Relaxed structures: amorphous Al53Si35Zn12 oxide

A learned potential made each cell by melting and quenching, and DFT then relaxed it at 0 K.

A cell of the glass, with its volume free (Al20O61Si13Zn5), relaxed in r2SCAN+rVV10:
99
Lattice="10.6061 0 0 0 10.6061 0 0 0 10.6061" pbc="T T T"
O 6.803 5.372 0.016
Zn 0.462 2.488 0.062
O 10.372 6.532 0.057
O 1.559 4.047 0.266
Zn 8.51 6.435 0.295
Al 1.374 6.905 0.638
Al 5.576 7.632 0.734
O 5.174 9.518 0.724
Al 0.436 9.904 0.669
O 6.342 2.951 0.808
O 1.743 8.59 0.766
O 7.307 7.722 1.053
Si 6.966 4.37 1.308
O 8.641 4.273 1.426
Zn 8.33 9.184 1.496
O 4.517 7.017 1.947
O 1.642 0.012 2.041
O 10.163 2.083 1.951
Al 1.985 4.186 1.986
O 4.801 1.193 2.082
O 1.802 6.083 2.129
O 10.048 9.511 2.133
Si 5.243 10.294 2.203
O 2.196 2.432 2.325
Al 2.559 9.157 2.267
Si 9.586 3.522 2.552
O 6.305 4.926 2.649
O 3.685 4.252 2.726
O 6.779 10.086 2.845
Al 0.95 1.359 2.935
Al 3.869 2.444 2.864
O 0.375 4.278 2.984
Al 4.742 5.665 3.02
O 4.139 9.392 3.082
O 10.183 6.956 3.534
O 1.69 8.217 3.521
Si 1.177 6.609 3.557
O 8.627 3.386 3.817
Al 10.563 9.059 3.766
O 8.747 8.832 4.298
Si 7.184 9.34 4.318
O 0.342 0.069 4.373
O 6.265 8.06 4.385
O 3.942 1.896 4.482
O 0.787 2.315 4.556
O 4.214 6.409 4.586
Al 4.548 8.163 4.57
O 1.549 5.685 4.801
Al 1.127 4 5.105
Al 9.377 7.338 5.066
Si 0.114 1.185 5.537
Al 8.76 3.297 5.495
O 0.21 8.245 5.632
O 7.055 10.297 5.567
O 9.091 1.5 5.748
O 4.117 9.305 5.789
Si 3.77 2.414 5.971
O 2.641 3.626 5.997
O 8.509 6.401 6.117
O 10.27 3.965 6.153
Zn 3.482 5.552 6.274
O 5.107 3.208 6.453
O 7.676 3.685 6.737
Al 7.919 0.538 6.753
O 3.541 1.116 6.931
O 2.568 7.216 6.895
Si 1.268 8.187 6.914
O 0.686 1.213 7.001
Si 3.491 10.091 7.033
O 1.909 9.66 7.146
Si 6.396 2.973 7.395
O 6.755 1.433 7.608
Si 8.124 6.397 7.675
Al 10.205 3.974 7.937
O 6.641 5.925 7.858
O 9.092 10.427 7.957
O 3.946 5.272 8.226
O 0.358 7.756 8.154
O 1.132 4.699 8.384
O 9.316 5.476 8.424
O 8.306 7.857 8.395
O 4.183 9.579 8.446
Al 10.487 0.92 8.516
Zn 3.57 7.442 8.611
O 9.938 2.56 8.913
O 6.047 3.571 8.884
Al 0.385 6.248 8.99
Al 5.56 5.483 9.137
Si 8.442 9.314 9.069
O 6.988 9.869 9.4
Al 2.667 4.689 9.458
Al 5.322 10.276 9.618
O 4.904 1.325 9.84
O 2.187 6.43 9.801
O 5.067 7.119 9.765
O 0.661 0.596 10.06
Si 5.27 2.821 10.181
O 9.447 9.367 10.332
O 4.08 3.904 10.356

A cell of the glass, with its volume free (Al20O62Si14Zn4), relaxed in r2SCAN+rVV10:
100
Lattice="10.6056 0 0 0 10.6056 0 0 0 10.6056" pbc="T T T"
O 5.703 2.585 0.088
Si 8.588 5.296 0.362
O 5.958 10.533 0.426
O 8.314 6.83 0.792
Zn 6.966 8.76 0.83
O 3.452 10.041 0.814
Zn 5.713 4.407 0.938
O 10.149 0.808 1.028
O 2.604 4.932 1.126
Al 5.918 1.399 1.348
Si 0.914 1.576 1.276
O 9.253 4.483 1.581
O 0.686 2.963 2.051
O 7.42 1.488 2.233
Si 3.346 0.125 2.267
O 1.894 0.792 2.311
O 4.575 1.215 2.545
O 7.71 9.274 2.514
Si 10.424 4.152 2.661
Al 2.439 5.56 2.729
O 6.162 4.322 2.786
O 3.08 7.157 2.832
O 0.751 5.356 3.09
Al 7.846 0.219 3.442
Zn 7.586 3.105 3.406
O 5.546 7.917 3.479
O 3.556 9.692 3.482
Si 3.981 8.127 3.711
O 3.476 4.588 3.82
Al 7.264 8.121 3.787
O 9.599 3.585 3.992
O 9.429 0.602 4.07
Al 5.236 4.791 4.184
O 8.243 6.808 4.326
Zn 4.902 1.361 4.653
O 6.831 1.608 4.715
O 0.824 9.447 4.68
O 7.348 9.651 4.822
Si 10.432 10.59 5.116
O 3.178 1.982 5.348
O 3.47 7.939 5.319
Al 3.196 3.827 5.432
O 7.436 4.096 5.39
Al 8.5 5.533 5.42
O 5.498 6.057 5.371
O 0.92 6.845 5.448
O 0.715 1.379 5.609
Al 10.351 3.079 5.558
O 4.985 3.665 5.647
O 1.352 3.915 5.663
Al 1.742 8.391 5.687
O 5.126 10.382 6.139
Al 7.356 2.423 6.242
Si 1.239 5.515 6.238
Si 6.703 10.026 6.248
Si 2.199 1.203 6.374
O 9.942 4.855 6.395
O 2.92 5.449 6.392
Al 4.27 6.671 6.516
O 9.14 2.329 6.616
O 2.555 10.25 6.564
O 9.798 10.158 6.578
Al 6.141 4.761 6.724
O 7.682 5.998 6.948
O 6.776 8.598 7
O 7.392 0.63 7.082
Al 4.047 9.666 7.384
O 1.367 8.348 7.571
O 6.728 3.281 7.741
Si 7.614 7.426 7.684
Al 9.034 0.971 7.775
O 2.198 1.944 7.803
O 5.158 5.726 7.827
O 4.231 7.955 7.789
O 0.891 5.861 7.918
O 9.122 7.934 8.002
Al 10.399 9.191 8.021
Al 10.097 4.774 8.231
O 0.194 3.291 8.729
Si 1.343 7.216 8.797
O 10.183 0.112 8.865
O 4.282 10.392 8.926
Si 1.687 2.774 9.118
Al 5.217 6.936 9.179
O 7.046 7.162 9.155
O 2.711 4.034 9.281
O 8.246 1.589 9.402
Al 6.975 2.856 9.468
O 9.484 5.646 9.607
O 2.585 6.681 9.643
O 0.232 7.985 9.683
Al 9.027 7.655 9.944
Al 9.163 0.309 10.339
Si 3.135 5.244 10.285
O 8.499 9.301 10.324
O 7.422 4.363 10.368
O 4.73 5.582 10.365
O 5.156 8.255 10.422
Si 4.66 9.804 10.36
O 1.681 1.881 10.46

A cell of the glass, with its volume free (Al20O61Si13Zn5), relaxed in r2SCAN+rVV10:
99
Lattice="10.6032 0 0 0 10.6032 0 0 0 10.6032" pbc="T T T"
Zn 5.474 9.531 0.211
O 0.909 0.57 0.257
O 2.613 2.54 0.307
Al 3.854 1.272 0.438
O 5.813 5.985 0.377
O 5.647 0.885 0.516
Si 1.051 2.223 0.476
Al 6.099 4.351 0.789
O 9.816 7.015 0.816
Al 9.647 8.767 0.795
Si 0.803 7.033 0.919
O 0.905 8.692 1.109
Al 9.097 2.905 1.322
O 7.876 4.336 1.312
Al 1.694 10.171 1.585
O 3.451 10.46 1.555
O 0.482 2.6 1.951
O 5.171 3.654 2.036
O 5.794 8.953 2.084
O 8.79 9.496 2.094
O 1.492 6.386 2.269
O 7.635 6.907 2.264
Si 8.216 5.442 2.548
O 8.633 1.89 2.601
O 9.778 5.071 2.731
O 4.249 6.243 2.715
Al 4.314 9.473 2.816
O 3.138 2.175 2.939
Al 7.372 8.493 2.989
O 1.084 0.243 3.067
O 2.904 8.484 3.132
Al 8.719 0.33 3.196
Si 2.897 6.869 3.156
Si 4.498 2.948 3.277
Al 1.47 2.167 3.376
O 7.167 10.294 3.742
O 5.519 1.78 3.754
Al 0.547 5.473 3.758
O 7.401 4.938 3.895
Zn 5.626 5.695 3.912
O 1.17 3.847 4.127
O 4.289 4.048 4.44
O 2.256 6.173 4.506
O 8.384 8.126 4.522
Si 6.1 0.555 4.55
O 4.837 10.01 4.563
O 5.82 7.554 4.742
Al 0.6 10.578 4.748
O 9.499 0.26 4.784
O 10.284 6.232 5.1
O 1.258 1.551 5.159
Al 3.126 4.909 5.394
Zn 8.649 4.854 5.416
Al 9.886 7.904 5.461
O 0.764 8.967 5.49
Al 0.664 3.121 5.666
Si 5.008 8.66 5.674
O 6.754 1.077 5.934
O 9.572 3.239 5.912
Al 7.381 7.785 5.987
Zn 8.795 1.412 6.245
O 3.532 8.462 6.164
O 2.087 3.895 6.464
O 4.243 5.623 6.506
O 7.706 6.119 6.572
O 6.209 8.93 6.703
Al 1.969 8.618 6.814
O 8.97 8.395 6.931
O 4.092 1.019 7.028
O 5.71 3.42 7.059
Al 5.708 1.696 7.241
Si 4.934 4.691 7.62
O 1.444 7.197 7.631
O 1.826 10.147 7.78
O 9.648 1.308 8.024
Si 2.954 0.731 8.121
Si 2.266 3.666 8.1
Al 7.953 5.586 8.232
O 1.964 2.08 8.271
O 8.361 3.987 8.54
O 5.935 5.671 8.468
O 6.572 1.141 8.635
O 3.697 4.17 8.586
O 1.06 4.598 8.61
O 9.799 6.405 8.603
Al 8.996 8.008 8.618
Si 0.806 6.199 8.706
Zn 0.153 0.047 8.94
Al 9.136 2.594 9.085
O 7.586 7.146 9.251
O 3.599 0.41 9.544
O 5.161 8.197 9.592
Si 5.989 6.851 9.675
O 9.582 9.234 9.704
Si 6.569 1.804 10.088
O 5.852 3.23 10.102
O 1.486 6.557 10.164
O 10.376 2.952 10.343
O 8.153 1.973 10.517

A cell of the glass, with its volume free (Al20O60Si13Zn4), relaxed in r2SCAN+rVV10:
97
Lattice="10.5205 0 0 0 10.5205 0 0 0 10.5205" pbc="T T T"
O 8.967 0.414 0.015
Al 7.163 0.601 0.003
O 0.866 1.251 0.132
O 3.364 10.519 0.322
O 7.054 4.758 0.439
Si 6.46 6.306 0.393
O 0.42 8.785 0.381
Al 9.728 2.02 0.496
O 7.117 2.298 0.522
O 10.476 6.159 0.778
Al 2.264 0.887 1.263
O 4.828 3.741 1.419
Si 0.033 7.64 1.453
O 6.919 10.122 1.535
O 3.632 7.647 1.631
Al 6.58 3.516 1.658
O 6.304 6.947 1.854
O 2.847 2.139 2.248
O 9.867 2.2 2.196
O 9.19 8.071 2.18
O 2.561 4.691 2.359
O 1.298 7.451 2.496
Al 8.288 9.455 2.54
O 1.794 10.23 2.451
Si 3.615 3.491 2.57
Al 2.679 8.746 2.697
Al 5.045 7.45 2.929
Si 5.913 10.316 2.934
O 5.756 1.349 3.148
O 7.223 4.03 3.119
O 4.647 9.289 3.059
Al 2.178 6.09 3.254
O 9.195 0.074 3.6
Si 9.695 1.66 3.693
O 3.819 6.51 3.879
O 7.042 9.559 3.86
O 4.418 3.466 4.002
O 10.419 4.503 4.031
Al 8.673 4.29 4.093
Zn 1.735 0.216 4.262
Zn 6.44 2.613 4.42
O 8.588 2.523 4.483
O 2.264 8.711 4.478
O 0.438 1.631 4.717
O 5.978 7.213 4.752
O 1.387 6.312 4.931
O 8.086 5.571 5.061
Al 8.292 9.933 5.228
O 2.203 3.992 5.434
Si 0.788 4.752 5.366
O 8.413 8.197 5.429
Al 4.535 6.523 5.533
Si 7.44 6.947 5.506
Al 3.86 3.657 5.656
Si 1.974 7.71 5.724
O 2.074 0.299 6.1
O 7.393 0.617 6.129
O 9.866 10.191 6.162
O 6.87 3.155 6.316
O 4.928 4.963 6.282
O 3.34 7.328 6.468
Al 0.291 1.223 6.554
O 4.062 2.21 6.669
O 10.504 4.641 6.707
O 0.804 8.078 6.75
Si 7.815 1.925 6.973
O 7.021 6.564 7.092
Si 2.869 1.187 7.155
O 9.418 2.205 7.163
Al 6.524 4.711 7.231
Si 10.217 9.089 7.348
O 1.55 2.024 7.661
O 8.965 8.436 8.075
O 3.642 0.297 8.249
O 8.081 4.637 8.217
Al 9.869 4.235 8.289
O 0.397 10.162 8.368
O 7.245 1.895 8.526
Zn 5.169 2.007 8.493
Al 8.322 6.837 8.463
O 5.802 3.993 8.819
O 9.957 6.134 8.815
Zn 1.82 2.71 9.449
O 0.91 4.343 9.362
O 4.26 8.488 9.443
O 3.663 2.877 9.647
Al 7.524 3.492 9.565
Si 4.235 10.061 9.589
O 5.706 0.233 9.655
O 9.292 3.206 9.835
O 2.106 6.605 9.833
Si 0.682 5.883 9.852
O 7.315 7.107 9.86
Al 0.014 10.2 10.038
Al 4.621 4.212 10.152
O 4.854 5.975 10.374
Al 3.576 7.262 10.428

A cell of the glass, with its volume free (Al20O61Si13Zn5), relaxed in r2SCAN+rVV10:
99
Lattice="10.6158 0 0 0 10.6158 0 0 0 10.6158" pbc="T T T"
Si 0.884 5.585 0.017
Al 6.526 7.5 0.275
Al 8.24 2.362 0.444
O 4.401 3.902 0.496
O 9.627 1.189 0.56
Al 8.345 5.535 0.643
O 6.556 1.911 0.652
O 10.1 5.462 0.716
O 6.429 5.747 0.755
O 1.736 0.645 1.058
O 2.095 5.674 1.078
Al 0.061 10.548 1.392
O 4.327 1.288 1.498
Si 5.216 4.958 1.544
O 6.145 8.681 1.475
O 4.325 6.226 2.042
Si 2.889 1.044 2.177
O 8.438 2.678 2.247
Zn 5.836 2.277 2.458
Si 2.759 6.187 2.454
O 0.373 3.751 2.628
O 8.358 5.426 2.605
O 7.78 10.413 2.664
O 5.684 4.091 2.779
Si 6.877 9.089 2.827
O 2.201 7.584 2.932
Al 9.331 3.986 2.998
O 2.509 2.333 3.054
O 0.389 9.993 3.073
O 3.086 10.375 3.161
Al 8.223 1.309 3.336
O 7.878 7.896 3.252
Si 1.668 3.641 3.539
O 2.559 4.983 3.541
Al 1.835 8.99 3.832
Si 8.002 6.438 3.88
O 5.78 9.186 4.104
O 6.772 1.817 4.161
O 9.623 1.211 4.325
Al 4.337 10.143 4.427
O 9.171 3.742 4.741
O 6.625 6.087 4.754
Al 10.248 10.189 4.813
O 9.175 6.388 4.951
O 1.177 3.366 5.077
O 0.632 8.695 5.171
O 3.16 9.081 5.155
O 4.701 0.938 5.392
Al 10.232 2.44 5.476
Si 6.026 1.845 5.581
O 8.82 9.623 5.632
Zn 5.804 7.731 5.675
O 5.544 3.344 6.038
Al 9.375 5.001 6.046
O 0.451 0.896 6.177
Al 6.346 4.956 6.161
Al 0.49 7.49 6.507
O 2.795 5.261 6.649
O 0.327 5.724 6.564
Al 1.363 4.256 6.712
O 7.022 1.3 6.763
O 5.237 6.083 6.931
Al 3.053 9.267 6.888
O 10.17 3.416 7.044
O 7.877 4.783 7.009
Si 8.679 9.037 7.102
O 7.14 8.422 7.178
O 4.736 8.871 7.158
O 2.766 0.281 7.426
Si 1.466 1.226 7.399
O 2.138 2.714 7.363
Zn 4.141 2.639 7.484
O 9.706 7.851 7.537
O 1.831 8.172 7.48
Si 3.872 5.669 7.758
Si 5.94 8.862 8.251
O 8.902 10.093 8.287
Si 6.859 1.162 8.39
Zn 8.707 3.697 8.455
O 4.125 4.263 8.567
O 5.593 2.103 8.813
O 6.314 10.323 8.83
O 0.767 0.938 8.893
O 3.45 6.654 8.94
O 8.248 1.698 9.127
Al 2.276 7.884 9.201
O 5.753 7.85 9.423
Al 9.72 0.377 9.534
O 1.412 4.36 9.685
Zn 9.75 7.95 9.723
O 0.867 7.011 9.805
O 2.755 9.442 9.758
Al 2.26 0.457 9.913
O 3.232 1.985 9.865
Al 3.047 3.812 9.893
O 8.302 3.988 10.322
O 10.38 9.597 10.547
Al 4.963 2.116 10.563
O 8.234 7.185 10.56

A cell of the glass, with its volume free (Al20O60Si13Zn4), relaxed in r2SCAN+rVV10:
97
Lattice="10.6929 0 0 0 10.6929 0 0 0 10.6929" pbc="T T T"
O 5.556 6.183 0.14
O 3.918 8.274 0.29
Si 5.222 9.304 0.384
O 1.353 2.586 0.66
Zn 1.506 0.633 0.846
Al 9.071 5.894 0.753
Si 7.952 2.998 0.944
O 7.768 4.654 1.042
Si 2.73 3.448 1.124
Al 2.294 8.563 1.051
O 2.457 6.656 1.202
Al 0.193 3.913 1.253
O 6.698 2.271 1.535
Al 6.429 5.827 1.648
O 3.747 2.453 1.795
O 9.458 2.823 1.801
O 10.445 5.659 1.941
O 7.994 6.986 1.863
O 5.71 9.353 1.881
O 10.625 0.373 2.131
O 1.767 4.444 2.067
O 0.886 7.937 2.168
O 2.331 9.995 2.175
O 5.295 4.521 2.309
Si 1.285 6.261 2.348
Al 5.32 2.693 2.496
Si 9.882 1.588 2.914
Al 0.457 9.48 2.924
O 5.477 6.79 2.998
Si 8.434 7.798 3.302
O 9.503 9.009 3.282
Al 5.525 8.596 3.418
O 8.539 1.121 3.634
O 0.313 2.36 3.785
Si 5.354 5.311 3.774
Al 2.94 10.339 3.833
O 1.701 6.143 3.943
O 7.203 8.671 3.951
O 5.744 2.324 4.083
O 2.792 1.366 4.155
O 6.812 4.871 4.235
O 4.197 9.27 4.245
O 8.909 6.696 4.358
O 1.291 9.789 4.473
O 4.052 5.053 4.623
Al 7.269 1.923 4.724
Si 1.604 2.209 4.803
Zn 8.412 10.079 4.815
Si 2.509 5.26 5.05
O 1.9 3.758 5.271
Al 7.714 5.888 5.298
O 8.431 2.956 5.515
O 7.017 0.487 5.69
O 6.284 6.898 5.685
O 1.113 1.31 6.111
Al 0.75 10.177 6.075
O 9.714 10.046 6.324
O 2.683 6.14 6.438
O 8.296 5.271 6.785
Si 8.379 3.675 6.938
Si 6.405 7.722 7.027
O 5.795 9.168 7.097
Al 6.492 0.017 7.238
O 1.377 9.059 7.326
O 7.952 7.743 7.602
Al 4.033 5.941 7.69
Zn 1.557 7.203 7.723
Zn 0.645 2.213 7.784
O 7.167 3.123 7.819
O 9.787 3.457 7.786
O 4.278 4.291 7.903
Al 9.522 10.272 8.089
O 5.62 6.778 8.156
O 7.966 0.329 8.274
O 10.453 6.371 8.283
O 3.25 10.557 8.4
O 5.644 1.062 8.459
O 0.291 0.487 8.577
O 1.474 3.838 8.566
Si 9.179 7.384 8.618
Al 10.625 4.636 8.783
Al 1.652 10.024 8.8
Al 7.273 1.834 8.915
Al 3.164 3.693 9.024
O 3.028 6.604 8.999
O 9.775 8.801 9.013
Si 4.23 0.771 9.266
O 3.457 2.115 9.627
Al 6.525 7.102 9.69
O 8.327 6.662 9.883
O 6.349 8.764 10.05
O 8.253 2.376 10.214
O 10.161 4.689 10.479
O 1.546 9.599 10.486
O 4.683 0.082 10.657
O 3.308 4.489 10.666
Al 3.702 6.377 10.654
